Relaxed structures from a DFT study of NH2 adsorbed on Mo(110) precovered with 4.5 N(CH3)2 per nm²

They can include metastable forms and reference structures, such as a clean host or a free molecule. Learned potentials proposed many of the starting structures, and made any amorphous part.

A slab (C10H32Mo64N6), relaxed in rev-vdW-DF2 with the first 32 atoms held:
112
Lattice="10.9074 0 0 -3.6358 10.2836 0 0 0 22.5" pbc="T T F"
Mo 0 0 6
Mo 2.727 0 6
Mo 5.454 0 6
Mo 8.181 0 6
Mo -0.909 2.571 6
Mo 1.818 2.571 6
Mo 4.545 2.571 6
Mo 7.272 2.571 6
Mo -1.818 5.142 6
Mo 0.909 5.142 6
Mo 3.636 5.142 6
Mo 6.363 5.142 6
Mo -2.727 7.713 6
Mo 0 7.713 6
Mo 2.727 7.713 6
Mo 5.454 7.713 6
Mo 0.909 1.285 8.226
Mo 3.636 1.285 8.226
Mo 6.363 1.285 8.226
Mo 9.089 1.285 8.226
Mo 0 3.856 8.226
Mo 2.727 3.856 8.226
Mo 5.454 3.856 8.226
Mo 8.181 3.856 8.226
Mo -0.909 6.427 8.226
Mo 1.818 6.427 8.226
Mo 4.545 6.427 8.226
Mo 7.272 6.427 8.226
Mo -1.818 8.998 8.226
Mo 0.909 8.998 8.226
Mo 3.636 8.998 8.226
Mo 6.363 8.998 8.226
Mo 1.832 2.551 10.448
Mo 7.296 2.565 10.435
Mo 9.979 2.578 10.443
Mo 6.385 5.131 10.449
Mo 5.439 0.014 10.462
Mo 10.882 0.013 10.48
Mo 4.54 2.56 10.462
Mo 0.931 5.125 10.457
Mo 3.601 5.157 10.472
Mo 9.058 5.167 10.467
Mo 0.039 7.692 10.483
Mo 2.706 7.727 10.453
Mo 5.501 7.693 10.489
Mo 8.137 7.736 10.481
Mo -0.905 10.275 10.452
Mo 4.567 10.278 10.477
Mo 0.962 1.272 12.542
Mo -0.016 3.881 12.518
Mo 5.456 3.9 12.499
Mo -0.944 6.422 12.534
Mo 4.549 6.441 12.531
Mo -1.809 8.995 12.549
Mo 3.654 8.969 12.53
Mo 6.348 1.231 12.634
Mo 0.872 8.922 12.648
Mo 3.632 1.325 12.675
Mo 9.018 1.326 12.661
Mo 2.771 3.855 12.672
Mo 8.222 3.855 12.673
Mo 1.831 6.388 12.891
Mo 7.298 6.425 12.935
Mo 6.322 9.064 12.926
N 4.988 1.217 14.364
N 9.585 0.442 14.537
N 2.17 4.83 14.517
N 7.601 4.781 14.527
N 1.431 7.885 14.507
H 0.157 4.023 14.633
H 5.544 4.1 14.599
N 6.942 7.811 14.6
H 0.792 0.927 14.695
H 3.46 8.534 14.724
H -2.065 8.798 14.825
H -0.506 7.177 14.94
H 7.533 0.238 15.045
H 4.971 0.379 14.95
H 4.91 2.028 14.986
H 5.022 7.057 15.038
H 4.085 5.494 15.1
C -0.179 1.022 15.245
C 6.48 4.132 15.209
C 1.063 4.224 15.25
H -1.394 5.425 15.156
C 2.548 8.347 15.325
C -2.834 8.258 15.416
C 8.483 0.518 15.511
H -0.37 2.082 15.472
H 6.741 3.1 15.508
C 3.218 4.988 15.53
C 0.35 7.627 15.46
C 8.646 4.889 15.553
C 5.904 7.439 15.565
H 1.38 3.262 15.694
H 8.377 1.555 15.885
H 8.982 3.886 15.887
H 3.545 4.001 15.92
H -2.336 7.416 15.92
H 0 8.565 15.94
H 2.295 9.273 15.881
H 6.174 4.686 16.119
H 0.702 4.878 16.069
H 2.84 7.595 16.082
H 0.008 0.511 16.211
H 5.59 8.307 16.171
H 7.732 8.952 16.203
H 6.273 6.667 16.265
H 0.685 6.946 16.268
H 2.847 5.57 16.399
H 5.034 10.158 16.395
H 8.266 5.417 16.451

A slab (C10H32Mo64N6), relaxed in rev-vdW-DF2 with the first 32 atoms held:
112
Lattice="10.9074 0 0 -3.6358 10.2836 0 0 0 22.5" pbc="T T F"
Mo 0 0 6
Mo 2.727 0 6
Mo 5.454 0 6
Mo 8.181 0 6
Mo -0.909 2.571 6
Mo 1.818 2.571 6
Mo 4.545 2.571 6
Mo 7.272 2.571 6
Mo -1.818 5.142 6
Mo 0.909 5.142 6
Mo 3.636 5.142 6
Mo 6.363 5.142 6
Mo -2.727 7.713 6
Mo 0 7.713 6
Mo 2.727 7.713 6
Mo 5.454 7.713 6
Mo 0.909 1.285 8.226
Mo 3.636 1.285 8.226
Mo 6.363 1.285 8.226
Mo 9.089 1.285 8.226
Mo 0 3.856 8.226
Mo 2.727 3.856 8.226
Mo 5.454 3.856 8.226
Mo 8.181 3.856 8.226
Mo -0.909 6.427 8.226
Mo 1.818 6.427 8.226
Mo 4.545 6.427 8.226
Mo 7.272 6.427 8.226
Mo -1.818 8.998 8.226
Mo 0.909 8.998 8.226
Mo 3.636 8.998 8.226
Mo 6.363 8.998 8.226
Mo 1.814 2.564 10.441
Mo 0.921 5.134 10.44
Mo 3.641 5.121 10.446
Mo 5.436 7.716 10.426
Mo 1.843 10.269 10.445
Mo 4.57 10.263 10.433
Mo 4.542 2.577 10.464
Mo 7.291 2.563 10.477
Mo 9.974 2.586 10.476
Mo 6.39 5.127 10.467
Mo 9.068 5.152 10.469
Mo -0.03 7.75 10.489
Mo 2.693 7.737 10.465
Mo 8.156 7.749 10.478
Mo -0.876 10.247 10.5
Mo 7.268 10.272 10.49
Mo 3.639 1.218 12.545
Mo 0.956 1.287 12.536
Mo 6.383 1.25 12.528
Mo 0.058 3.877 12.54
Mo 1.849 6.396 12.532
Mo -0.917 6.457 12.509
Mo 4.546 6.454 12.522
Mo 5.406 3.753 12.644
Mo 7.189 6.412 12.616
Mo 9.112 1.405 12.71
Mo 2.759 3.921 12.689
Mo 3.642 8.944 12.662
Mo 6.348 9.084 12.677
Mo 8.161 3.873 12.792
Mo -1.883 8.974 12.928
Mo 0.882 8.987 12.922
N 7.57 5.253 14.37
N 8.971 2.749 14.536
H 0.186 3.304 14.549
N 4.115 3.827 14.459
H -0.293 6.378 14.514
N 2.482 9.009 14.498
N -0.521 8.552 14.59
N 7.428 9.268 14.558
H 6.129 0.837 14.732
H 0.654 1.083 14.696
H 4.017 1.719 14.748
H 4.433 5.912 14.81
H 6.753 5.004 14.933
H 2.358 6.927 14.923
H 8.339 5.454 15.019
C 0.104 0.278 15.24
H 6.993 2.451 15.237
C -0.745 3.303 15.182
C -0.582 7.221 15.204
H 7 7.278 15.167
C 3.978 2.659 15.331
C 2.73 10.201 15.302
H 2.915 0.233 15.355
H 9.969 0.611 15.391
C 4.213 4.976 15.36
C 2.639 7.877 15.413
C 8.001 2.611 15.633
H -0.924 4.324 15.571
H -1.576 7.031 15.645
C 7.012 8.292 15.578
H 3.786 10.241 15.622
C -0.583 9.494 15.717
H 3.689 7.783 15.755
H 3.023 2.685 15.895
H 3.278 5.135 15.933
H 5.988 8.527 15.933
H 0.162 7.113 16.015
H 4.809 2.598 16.067
H -0.431 2.687 16.052
H 5.029 4.826 16.103
H 0.595 0.234 16.234
H 2.095 10.245 16.211
H 8.277 1.777 16.307
H 7.978 3.528 16.254
H 2.011 8.008 16.317
H 0.336 9.441 16.325
H -1.421 9.242 16.389
H 7.675 8.321 16.468

A slab (C10H30Mo64N5), relaxed in rev-vdW-DF2 with the first 32 atoms held:
109
Lattice="10.9074 0 0 -3.6358 10.2836 0 0 0 22.5" pbc="T T F"
Mo 0 0 6
Mo 2.727 0 6
Mo 5.454 0 6
Mo 8.181 0 6
Mo -0.909 2.571 6
Mo 1.818 2.571 6
Mo 4.545 2.571 6
Mo 7.272 2.571 6
Mo -1.818 5.142 6
Mo 0.909 5.142 6
Mo 3.636 5.142 6
Mo 6.363 5.142 6
Mo -2.727 7.713 6
Mo 0 7.713 6
Mo 2.727 7.713 6
Mo 5.454 7.713 6
Mo 0.909 1.285 8.226
Mo 3.636 1.285 8.226
Mo 6.363 1.285 8.226
Mo 9.089 1.285 8.226
Mo 0 3.856 8.226
Mo 2.727 3.856 8.226
Mo 5.454 3.856 8.226
Mo 8.181 3.856 8.226
Mo -0.909 6.427 8.226
Mo 1.818 6.427 8.226
Mo 4.545 6.427 8.226
Mo 7.272 6.427 8.226
Mo -1.818 8.998 8.226
Mo 0.909 8.998 8.226
Mo 3.636 8.998 8.226
Mo 6.363 8.998 8.226
Mo 5.446 0.007 10.448
Mo 4.526 2.571 10.447
Mo 7.284 2.56 10.437
Mo 9.982 2.586 10.442
Mo 6.379 5.126 10.446
Mo 10.886 0.009 10.478
Mo 1.831 2.559 10.453
Mo 0.931 5.129 10.456
Mo 3.601 5.158 10.481
Mo 9.05 5.165 10.47
Mo 0.038 7.696 10.482
Mo 2.704 7.73 10.467
Mo 5.501 7.691 10.491
Mo 8.134 7.733 10.483
Mo -0.894 10.275 10.456
Mo 4.58 10.268 10.472
Mo 0.949 1.281 12.536
Mo 6.343 1.273 12.535
Mo -0.015 3.883 12.52
Mo 5.434 3.858 12.529
Mo -0.928 6.43 12.531
Mo 4.565 6.434 12.54
Mo 3.655 8.977 12.532
Mo 3.646 1.27 12.611
Mo -1.8 8.987 12.553
Mo 9.053 1.327 12.655
Mo 2.771 3.855 12.682
Mo 8.214 3.852 12.671
Mo 0.862 8.987 12.702
Mo 1.82 6.409 12.896
Mo 7.262 6.416 12.936
Mo 6.326 9.067 12.93
N 9.581 0.453 14.539
N 7.574 4.764 14.525
N 2.162 4.857 14.506
N 1.445 7.913 14.508
H 0.156 4.034 14.64
H 5.524 4.016 14.621
N 6.947 7.815 14.604
H 0.792 0.886 14.716
H 3.466 8.615 14.697
H -2.031 8.754 14.804
H 7.505 0.365 14.994
H -0.459 7.147 14.985
H -1.426 5.434 15.144
H 4.084 5.533 15.056
H 5.003 7.137 15.068
C 6.463 4.104 15.219
C -0.177 1.004 15.262
C 1.058 4.259 15.255
C 2.542 8.469 15.297
C -2.811 8.241 15.406
C 8.462 0.563 15.491
H -0.344 2.069 15.487
H 6.74 3.084 15.542
C 8.624 4.884 15.546
C 3.211 5.058 15.513
C 0.38 7.653 15.479
C 5.911 7.471 15.583
H 1.384 3.311 15.721
H 2.252 9.439 15.741
H 8.418 1.589 15.906
H 8.978 3.886 15.875
H 3.531 4.089 15.947
H -2.329 7.392 15.912
H 0.004 8.597 15.924
H 6.145 4.673 16.115
H 0.691 4.931 16.056
H 2.842 7.787 16.118
H -0.014 0.489 16.23
H 5.649 8.342 16.209
H -3.125 8.952 16.188
H 2.844 5.692 16.345
H 6.259 6.671 16.262
H 0.751 7.016 16.308
H 8.242 5.404 16.448
H 4.942 10.155 16.351
